Relaxed structures: I4/mmm NbGa3(001) on P4/mcc NbTe4(110)

9 cells of NbGa3(001) on 2 of NbTe4(110), with [1-30] along [1-11]; the film is strained by +2.9% and −3.5% in the plane and +0.3% along its normal. The learned potential PET-MAD placed the film on the substrate, for up to three pairs of terminations. DFT then relaxed up to 6 Å on each side of the interface, with the rest of the substrate held and the rest of the film rigid, and the same atoms of each slab alone.

The interface (81 Ga, 39 Nb and 48 Te atoms), relaxed in r2SCAN+rVV10:
168
Lattice="6.8945 9.2626 0 -6.8945 9.2626 0 0 0 40.32" pbc="T T F"
Te 0.001 8.68 6.827
Te -3.445 9.852 6.819
Te 3.449 9.852 6.819
Te 0.001 17.942 6.827
Te 0.004 1.968 7.805
Te -3.449 7.304 7.807
Te 3.446 7.304 7.807
Te 0.004 11.231 7.805
Nb -5.168 9.263 9.055
Nb -1.718 9.264 9.054
Nb 1.727 9.263 9.055
Nb 5.176 9.264 9.054
Te 0.001 7.031 9.739
Te -3.446 11.489 9.734
Te 3.448 11.489 9.734
Te 0.002 16.294 9.739
Te -0.001 0.85 11.227
Te -3.446 8.408 11.23
Te 3.449 8.408 11.23
Te -0.001 10.113 11.227
Te -0.001 3.738 11.304
Te -3.45 5.525 11.304
Te 3.445 5.525 11.304
Te -0.001 13.001 11.304
Te 0 6.794 12.648
Te -3.447 11.731 12.648
Te 3.447 11.731 12.648
Te 0 16.057 12.648
Nb -1.724 4.631 13.497
Nb 1.724 4.631 13.497
Nb -1.724 13.894 13.497
Nb 1.724 13.894 13.497
Te 0 2.468 14.346
Te -3.447 6.794 14.346
Te 3.447 6.794 14.346
Te 0 11.731 14.346
Te 0.017 5.439 15.662
Te -3.464 13.079 15.669
Te 3.466 13.079 15.665
Te -0.03 14.728 15.656
Te 3.627 10.212 15.917
Te -0.218 17.598 15.919
Te 0.151 8.348 16
Te -3.606 10.182 16.026
Te -3.416 7.009 17.284
Te -0.063 11.551 17.275
Te 0.031 2.175 17.369
Te 3.38 7.108 17.371
Nb -1.702 9.262 17.757
Nb -5.492 9.008 18.024
Nb 1.983 9.534 18.014
Nb 5.142 9.283 18.247
Te 3.339 11.66 19.306
Te 0.056 16.147 19.319
Te -3.416 8.643 19.846
Te -0.063 9.936 19.856
Te 0.046 1.057 20.181
Te 0.344 6.086 20.199
Te 3.344 8.233 20.18
Te -3.861 12.49 20.199
Ga -3.688 5.705 21.89
Ga 0.176 12.867 21.89
Ga -1.403 2.677 22.094
Ga 1.689 4.655 22.143
Ga 4.785 6.628 22.102
Ga -0.659 7.806 22.105
Ga -2.853 10.765 22.097
Ga -5.915 8.703 22.262
Ga 2.406 9.866 22.259
Nb 2.881 12.395 22.346
Nb 0.503 15.437 22.349
Nb 5.139 9.283 22.449
Nb 1.317 2.09 22.471
Nb -1.032 5.208 22.516
Nb 2.065 7.22 22.474
Nb -2.481 13.362 22.517
Nb -3.301 8.235 22.558
Nb -0.209 10.336 22.56
Ga 4.012 10.831 24.535
Ga 1.69 13.916 24.482
Ga -0.633 17.004 24.538
Ga -0.229 1.053 24.585
Ga 0.144 3.626 24.553
Ga -2.56 4.143 24.571
Ga 3.235 5.685 24.554
Ga 0.517 6.194 24.591
Ga -2.149 6.707 24.574
Ga -4.844 7.202 24.574
Ga 3.61 8.257 24.587
Ga 0.932 8.764 24.587
Ga -1.758 9.286 24.616
Ga -4.447 9.808 24.583
Ga 1.329 11.369 24.574
Ga -1.367 11.864 24.576
Ga -4.032 12.378 24.589
Ga -0.954 14.429 24.573
Ga 1.3 2.084 26.739
Ga -1 5.169 26.745
Ga 2.078 7.226 26.741
Ga -3.294 8.255 26.731
Ga -0.224 10.319 26.732
Ga 2.837 12.373 26.717
Ga -2.517 13.405 26.745
Ga 0.54 15.463 26.716
Nb -1.387 2.597 26.789
Nb 1.688 4.655 26.793
Nb -3.688 5.678 26.79
Nb 4.764 6.714 26.79
Nb -0.607 7.742 26.819
Nb -5.98 8.77 26.794
Ga 5.136 9.287 26.758
Nb 2.464 9.803 26.795
Nb -2.91 10.831 26.819
Nb 0.172 12.895 26.79
Ga -0.23 1.055 28.977
Ga 0.155 3.628 28.992
Ga -2.528 4.143 28.977
Ga 3.22 5.686 28.992
Ga 0.536 6.201 28.977
Ga -2.143 6.715 28.992
Ga -4.826 7.231 28.977
Ga 3.6 8.26 28.977
Ga 0.921 8.773 28.992
Ga -1.762 9.289 28.977
Ga -4.441 9.803 28.992
Ga 3.986 10.832 28.992
Ga 1.302 11.347 28.977
Ga -1.377 11.861 28.992
Ga -4.06 12.376 28.977
Ga 1.688 13.919 28.992
Ga -0.996 14.435 28.977
Ga -0.611 17.007 28.992
Nb 1.306 2.083 31.087
Nb -0.992 5.171 31.087
Nb 2.072 7.229 31.087
Nb -3.29 8.258 31.087
Nb 5.137 9.287 31.087
Nb -0.226 10.317 31.087
Nb 2.838 12.375 31.087
Nb -2.524 13.404 31.087
Nb 0.54 15.462 31.087
Ga -1.376 2.597 31.271
Ga 1.688 4.655 31.271
Ga -3.675 5.684 31.271
Ga 4.752 6.714 31.271
Ga -0.61 7.743 31.271
Ga -5.973 8.772 31.271
Ga 2.454 9.801 31.271
Ga -2.908 10.83 31.271
Ga 0.156 12.889 31.271
Ga -0.225 1.054 33.302
Ga -2.524 4.141 33.302
Ga 0.541 6.199 33.302
Ga -4.822 7.229 33.302
Ga 3.605 8.258 33.302
Ga -1.758 9.287 33.302
Ga 1.307 11.345 33.302
Ga -4.056 12.375 33.302
Ga -0.991 14.433 33.302
Ga 0.157 3.63 33.557
Ga 3.221 5.689 33.557
Ga -2.141 6.718 33.557
Ga 0.923 8.776 33.557
Ga -4.44 9.805 33.557
Ga 3.987 10.835 33.557
Ga -1.375 11.864 33.557
Ga 1.689 13.922 33.557
Ga -0.609 17.01 33.557

The strained slab of I4/mmm NbGa3(001) alone (81 Ga and 27 Nb atoms), relaxed in r2SCAN+rVV10:
108
Lattice="6.8945 9.2626 0 -6.8945 9.2626 0 0 0 25.6" pbc="T T F"
Ga -1.435 2.647 7.144
Ga 1.629 4.708 7.128
Ga -3.735 5.738 7.121
Ga 4.693 6.769 7.142
Ga -0.67 7.792 7.121
Ga -6.035 8.825 7.13
Ga 2.395 9.854 7.129
Ga -2.969 10.887 7.12
Ga 0.097 12.94 7.119
Nb 1.238 2.136 7.598
Nb -1.052 5.216 7.597
Nb 2.017 7.28 7.598
Nb -3.357 8.312 7.594
Nb 5.075 9.34 7.6
Nb -0.284 10.366 7.594
Nb 2.784 12.426 7.597
Nb -2.587 13.462 7.596
Nb 0.476 15.515 7.597
Ga 0.104 3.683 9.636
Ga 3.154 5.735 9.635
Ga -2.2 6.769 9.623
Ga 0.862 8.827 9.629
Ga -4.501 9.852 9.628
Ga 3.925 10.885 9.639
Ga -1.438 11.911 9.622
Ga 1.628 13.971 9.627
Ga -0.671 17.057 9.637
Ga -0.284 1.105 9.669
Ga -2.59 4.199 9.666
Ga 0.473 6.258 9.66
Ga -4.881 7.278 9.661
Ga 3.54 8.311 9.668
Ga -1.82 9.34 9.657
Ga 1.242 11.401 9.66
Ga -4.111 12.421 9.66
Ga -1.048 14.479 9.665
Ga 1.245 2.136 11.814
Ga -1.054 5.223 11.809
Ga 2.01 7.281 11.813
Ga -3.352 8.31 11.808
Ga 5.074 9.339 11.812
Ga -0.288 10.369 11.807
Ga 2.776 12.427 11.813
Ga -2.586 13.457 11.808
Ga 0.479 15.515 11.812
Nb -1.437 2.65 11.914
Nb 1.627 4.708 11.911
Nb -3.735 5.737 11.909
Nb 4.692 6.767 11.914
Nb -0.671 7.796 11.908
Nb -6.033 8.825 11.91
Nb 2.394 9.854 11.91
Nb -2.969 10.883 11.908
Nb 0.095 12.942 11.908
Ga -0.29 1.107 14.081
Ga 0.095 3.68 14.096
Ga -2.588 4.195 14.081
Ga 3.159 5.738 14.096
Ga 0.476 6.253 14.081
Ga -2.203 6.767 14.096
Ga -4.887 7.282 14.081
Ga 3.54 8.312 14.081
Ga 0.861 8.825 14.096
Ga -1.822 9.341 14.081
Ga -4.502 9.854 14.096
Ga 3.925 10.884 14.096
Ga 1.242 11.399 14.081
Ga -1.437 11.913 14.096
Ga -4.121 12.428 14.081
Ga 1.627 13.971 14.096
Ga -1.056 14.487 14.081
Ga -0.671 17.059 14.096
Nb 1.246 2.135 16.191
Nb -1.052 5.223 16.191
Nb 2.012 7.281 16.191
Nb -3.35 8.31 16.191
Nb 5.076 9.339 16.191
Nb -0.286 10.368 16.191
Nb 2.778 12.427 16.191
Nb -2.584 13.456 16.191
Nb 0.48 15.514 16.191
Ga -1.437 2.649 16.375
Ga 1.627 4.707 16.375
Ga -3.735 5.736 16.375
Ga 4.692 6.766 16.375
Ga -0.671 7.795 16.375
Ga -6.033 8.824 16.375
Ga 2.393 9.853 16.375
Ga -2.969 10.882 16.375
Ga 0.095 12.941 16.375
Ga -0.286 1.105 18.406
Ga -2.584 4.193 18.406
Ga 0.48 6.251 18.406
Ga -4.882 7.281 18.406
Ga 3.544 8.31 18.406
Ga -1.818 9.339 18.406
Ga 1.246 11.397 18.406
Ga -4.116 12.427 18.406
Ga -1.052 14.485 18.406
Ga 0.096 3.682 18.662
Ga 3.161 5.741 18.662
Ga -2.202 6.77 18.662
Ga 0.862 8.828 18.662
Ga -4.5 9.857 18.662
Ga 3.926 10.886 18.662
Ga -1.436 11.916 18.662
Ga 1.628 13.974 18.662
Ga -0.67 17.061 18.662

The interface (81 Ga, 39 Nb and 48 Te atoms), relaxed in r2SCAN+rVV10:
168
Lattice="6.8945 9.2626 0 -6.8945 9.2626 0 0 0 40.32" pbc="T T F"
Te 0.001 8.68 6.746
Te -3.445 9.852 6.738
Te 3.449 9.852 6.738
Te 0.001 17.942 6.746
Te 0.004 1.968 7.724
Te -3.449 7.304 7.727
Te 3.446 7.304 7.727
Te 0.004 11.231 7.724
Nb -5.168 9.263 8.974
Nb -1.718 9.264 8.973
Nb 1.727 9.263 8.974
Nb 5.176 9.264 8.973
Te 0.001 7.031 9.659
Te -3.446 11.489 9.654
Te 3.448 11.489 9.654
Te 0.002 16.294 9.659
Te -0.001 0.85 11.146
Te -3.446 8.408 11.149
Te 3.449 8.408 11.149
Te -0.001 10.113 11.146
Te -0.001 3.738 11.223
Te -3.45 5.525 11.223
Te 3.445 5.525 11.223
Te -0.001 13.001 11.223
Te 0 6.794 12.567
Te -3.447 11.731 12.567
Te 3.447 11.731 12.567
Te 0 16.057 12.567
Nb -1.724 4.631 13.416
Nb 1.724 4.631 13.416
Nb -1.724 13.894 13.416
Nb 1.724 13.894 13.416
Te 0 2.468 14.265
Te -3.447 6.794 14.265
Te 3.447 6.794 14.265
Te 0 11.731 14.265
Te 3.479 12.961 15.531
Te 0.009 5.551 15.56
Te -3.457 13.031 15.566
Te 0.001 14.706 15.595
Te 3.637 10.07 15.691
Te -3.561 10.098 15.829
Te 0.045 17.631 15.847
Te 0.025 8.476 16.077
Te 0.129 2.254 17.165
Te -3.537 6.928 17.165
Te 3.565 7.109 17.286
Te -0.034 11.247 17.314
Nb -2.1 9.176 18
Nb 5.341 9.332 18.019
Nb 2.165 9.389 17.974
Nb -5.239 9.177 18.067
Te 3.605 11.584 18.818
Te -0.07 16.357 19.121
Te -3.401 11.3 19.26
Te 0.066 8.223 19.523
Te -3.577 7.884 20.038
Te 0.095 1.189 20.099
Te 3.623 8.584 20.234
Te 0.424 12.003 20.64
Ga -3.681 11.384 22.125
Ga -0.192 16.042 22.083
Ga -2.202 3.218 22.205
Ga 0.844 5.298 22.273
Ga -1.87 5.725 22.284
Ga 1.192 7.8 22.272
Ga -1.446 8.273 22.336
Ga 0.568 2.805 22.401
Ga 3.425 4.618 22.42
Ga 4.048 7.024 22.411
Ga -6.737 9.248 22.438
Ga 4.354 10 22.402
Ga -4.541 6.26 22.483
Ga -4.079 8.837 22.498
Ga 1.658 10.282 22.487
Ga -1.198 10.761 22.487
Ga 2.137 13.022 22.475
Ga -0.847 13.619 22.463
Ga -0.304 6.75 24.415
Nb 5.439 8.304 24.437
Nb -5.279 10.403 24.433
Nb -0.67 4.197 24.547
Nb 2.401 6.25 24.549
Nb -3.008 7.268 24.542
Ga 2.77 8.81 24.542
Nb 3.126 11.407 24.535
Ga 0.445 11.908 24.452
Nb -2.23 12.407 24.525
Ga -1.07 1.637 24.552
Ga 2.011 3.703 24.612
Ga -3.336 4.707 24.613
Ga -5.683 7.794 24.639
Nb 0.075 9.312 24.558
Nb 0.822 14.489 24.574
Ga -2.61 9.836 24.712
Ga -1.833 14.988 24.714
Ga -1.812 5.736 26.75
Ga 1.232 7.783 26.737
Ga -6.812 9.348 26.738
Ga 4.293 9.852 26.74
Ga 1.614 10.361 26.747
Ga 1.976 12.93 26.748
Ga 0.46 2.66 26.751
Ga -2.22 3.166 26.764
Ga 0.845 5.23 26.752
Ga -4.505 6.233 26.772
Ga 3.904 7.29 26.764
Ga -1.431 8.287 26.763
Ga -4.128 8.806 26.777
Ga -1.045 10.873 26.757
Ga -3.752 11.399 26.769
Ga -0.674 13.429 26.759
Ga -3.369 13.969 26.779
Ga -0.292 16.019 26.78
Nb -1.064 1.614 28.89
Nb 2 3.673 28.89
Nb -3.362 4.702 28.89
Nb -0.298 6.76 28.89
Nb -5.661 7.789 28.89
Nb 2.766 8.818 28.89
Nb -2.597 9.848 28.89
Nb 0.468 11.906 28.89
Nb -1.83 14.994 28.89
Ga -0.681 4.186 29.025
Ga 2.384 6.245 29.025
Ga -2.979 7.274 29.025
Ga 5.448 8.303 29.025
Ga 0.085 9.332 29.025
Ga -5.277 10.361 29.025
Ga 3.15 11.39 29.025
Ga -2.213 12.42 29.025
Ga 0.851 14.478 29.025
Ga 0.47 2.643 31.141
Ga -2.213 3.155 31.121
Ga 0.852 5.213 31.121
Ga -1.828 5.73 31.141
Ga -4.511 6.243 31.121
Ga 3.916 7.272 31.121
Ga 1.236 7.789 31.141
Ga -1.447 8.301 31.121
Ga -4.126 8.818 31.141
Ga -6.809 9.33 31.121
Ga 4.301 9.847 31.141
Ga 1.618 10.359 31.121
Ga -1.062 10.876 31.141
Ga -3.745 11.389 31.121
Ga 2.002 12.935 31.141
Ga -0.681 13.447 31.121
Ga -3.36 13.964 31.141
Ga -0.296 16.022 31.141
Nb -0.681 4.184 33.171
Nb 2.383 6.243 33.171
Nb -2.979 7.272 33.171
Nb 5.447 8.301 33.171
Nb 0.085 9.33 33.171
Nb -5.278 10.359 33.171
Nb 3.149 11.388 33.171
Nb -2.213 12.418 33.171
Nb 0.851 14.476 33.171
Ga -1.06 1.608 33.72
Ga 2.005 3.667 33.72
Ga -3.358 4.696 33.72
Ga -0.293 6.754 33.72
Ga -5.656 7.783 33.72
Ga 2.771 8.813 33.72
Ga -2.592 9.842 33.72
Ga 0.472 11.9 33.72
Ga -1.826 14.988 33.72

The strained slab of I4/mmm NbGa3(001) alone (81 Ga and 27 Nb atoms), relaxed in r2SCAN+rVV10:
108
Lattice="6.8945 9.2626 0 -6.8945 9.2626 0 0 0 25.6" pbc="T T F"
Ga 0.527 2.589 7.172
Ga -2.153 3.105 7.197
Ga 0.91 5.162 7.19
Ga -1.77 5.677 7.184
Ga -4.451 6.192 7.187
Ga 3.977 7.221 7.197
Ga 1.293 7.735 7.17
Ga -1.388 8.251 7.201
Ga -4.067 8.765 7.174
Ga -6.75 9.278 7.192
Ga 4.359 9.794 7.177
Ga 1.677 10.309 7.19
Ga -1.004 10.823 7.187
Ga -3.684 11.338 7.192
Ga 2.06 12.881 7.175
Ga -0.621 13.395 7.201
Ga -3.301 13.911 7.179
Ga -0.24 15.968 7.18
Ga -1.003 1.561 9.328
Ga 2.059 3.619 9.325
Ga -3.305 4.647 9.329
Ga -0.236 6.707 9.33
Ga -5.599 7.736 9.325
Ga 2.824 8.764 9.324
Ga -2.539 9.793 9.334
Ga 0.53 11.853 9.333
Ga -1.771 14.94 9.335
Nb -0.622 4.135 9.434
Nb 2.443 6.191 9.431
Nb -2.919 7.219 9.433
Nb 5.507 8.251 9.434
Nb 0.144 9.281 9.433
Nb -5.218 10.309 9.43
Nb 3.21 11.336 9.432
Nb -2.153 12.366 9.435
Nb 0.911 14.427 9.432
Ga 0.528 2.59 11.608
Ga -2.153 3.104 11.618
Ga 0.911 5.163 11.618
Ga -1.77 5.677 11.608
Ga -4.452 6.192 11.618
Ga 3.975 7.221 11.618
Ga 1.294 7.736 11.609
Ga -1.387 8.25 11.619
Ga -4.069 8.764 11.609
Ga -6.75 9.28 11.618
Ga 4.358 9.794 11.608
Ga 1.677 10.308 11.618
Ga -1.004 10.823 11.609
Ga -3.686 11.338 11.618
Ga 2.06 12.882 11.61
Ga -0.621 13.396 11.619
Ga -3.303 13.91 11.609
Ga -0.237 15.97 11.609
Nb -1.004 1.561 13.766
Nb 2.06 3.619 13.766
Nb -3.303 4.648 13.766
Nb -0.238 6.707 13.766
Nb -5.601 7.736 13.766
Nb 2.826 8.765 13.766
Nb -2.537 9.794 13.766
Nb 0.528 11.852 13.766
Nb -1.77 14.94 13.766
Ga -0.621 4.133 13.901
Ga 2.443 6.191 13.901
Ga -2.919 7.22 13.901
Ga 5.508 8.249 13.901
Ga 0.145 9.278 13.901
Ga -5.217 10.308 13.901
Ga 3.209 11.337 13.901
Ga -2.153 12.366 13.901
Ga 0.911 14.424 13.901
Ga 0.53 2.589 16.018
Ga -2.153 3.102 15.998
Ga 0.911 5.16 15.998
Ga -1.768 5.677 16.018
Ga -4.451 6.189 15.998
Ga 3.976 7.218 15.998
Ga 1.296 7.735 16.018
Ga -1.387 8.247 15.998
Ga -4.066 8.764 16.018
Ga -6.749 9.277 15.998
Ga 4.36 9.793 16.018
Ga 1.678 10.306 15.998
Ga -1.002 10.823 16.018
Ga -3.685 11.335 15.998
Ga 2.062 12.881 16.018
Ga -0.621 13.393 15.998
Ga -3.3 13.91 16.018
Ga -0.236 15.969 16.018
Nb -0.621 4.131 18.047
Nb 2.443 6.189 18.047
Nb -2.92 7.218 18.047
Nb 5.507 8.247 18.047
Nb 0.145 9.277 18.047
Nb -5.218 10.306 18.047
Nb 3.209 11.335 18.047
Nb -2.154 12.364 18.047
Nb 0.911 14.422 18.047
Ga -1 1.555 18.596
Ga 2.064 3.613 18.596
Ga -3.298 4.642 18.596
Ga -0.234 6.701 18.596
Ga -5.596 7.73 18.596
Ga 2.831 8.759 18.596
Ga -2.532 9.788 18.596
Ga 0.532 11.847 18.596
Ga -1.766 14.934 18.596
